Relaxed structures from a DFT study of the gas-phase abstraction Al(CH3)2Cl + CH3 → Al(CH3)2 + CH3Cl

They can include metastable forms and fragments. Learned potentials proposed many of the starting structures.

The reactants' complex (1 Al, 3 C, 1 Cl and 9 H atoms, doublet), relaxed in ωB97X-D3(BJ):
14
pbc="F F F"
Al 0.426 0.434 0.351
C -1.266 1.392 0.494
H -1.075 2.48 0.512
H -1.809 1.147 1.421
H -1.934 1.194 -0.361
C 1.43 0.197 -1.304
H 1.993 1.121 -1.531
H 2.168 -0.618 -1.233
H 0.774 -0.003 -2.167
Cl 1.545 0.239 2.154
C -0.527 -1.809 0.412
H -1.11 -1.737 -0.511
H -1.04 -1.693 1.37
H 0.427 -2.344 0.392
